Relaxed structures: La2FeGe4

In La2FeGe4, every La atom was replaced by Ce, Nd, Sm or Dy. Each began in the structure of La2FeGe4, and the atoms and the lattice relaxed within its symmetry.

La2FeGe4 (Amm2), spin-polarized, relaxed in r2SCAN (doubtful):
{"group": "Amm2", "cell": {"a": 4.257, "b": 4.397, "c": 16.782}, "sites": [["Fe", "2a", 0, 0, 0.8024], ["Ge", "2a", 0, 0, 0.3618], ["Ge", "2a", 0, 0, 0.655], ["Ge", "2b", 0.5, 0, 0.5631], ["Ge", "2b", 0.5, 0, 0.8595], ["La", "2a", 0, 0, 0.0001], ["La", "2b", 0.5, 0, 0.2111]]}

La2FeGe4 (Amm2), spin-polarized, relaxed in HSE06 (doubtful):
{"group": "Amm2", "cell": {"a": 4.251, "b": 4.389, "c": 16.862}, "sites": [["Fe", "2a", 0, 0, 0.8008], ["Ge", "2a", 0, 0, 0.3645], ["Ge", "2a", 0, 0, 0.6517], ["Ge", "2b", 0.5, 0, 0.5613], ["Ge", "2b", 0.5, 0, 0.8641], ["La", "2a", 0, 0, 0.9998], ["La", "2b", 0.5, 0, 0.2107]]}

Sm2FeGe4 (Amm2), spin-polarized, relaxed in PBEsol:
{"group": "Amm2", "cell": {"a": 4.175, "b": 4.305, "c": 15.36}, "sites": [["Fe", "2a", 0, 0, 0.8065], ["Ge", "2a", 0, 0, 0.3653], ["Ge", "2a", 0, 0, 0.6556], ["Ge", "2b", 0.5, 0, 0.5461], ["Ge", "2b", 0.5, 0, 0.8633], ["Sm", "2a", 0, 0, 0.0075], ["Sm", "2b", 0.5, 0, 0.2087]]}

Sm2FeGe4 (Amm2), spin-polarized, relaxed in HSE06:
{"group": "Amm2", "cell": {"a": 4.186, "b": 4.335, "c": 16.294}, "sites": [["Fe", "2a", 0, 0, 0.8017], ["Ge", "2a", 0, 0, 0.3682], ["Ge", "2a", 0, 0, 0.6497], ["Ge", "2b", 0.5, 0, 0.5542], ["Ge", "2b", 0.5, 0, 0.8667], ["Sm", "2a", 0, 0, 0.0029], ["Sm", "2b", 0.5, 0, 0.2097]]}
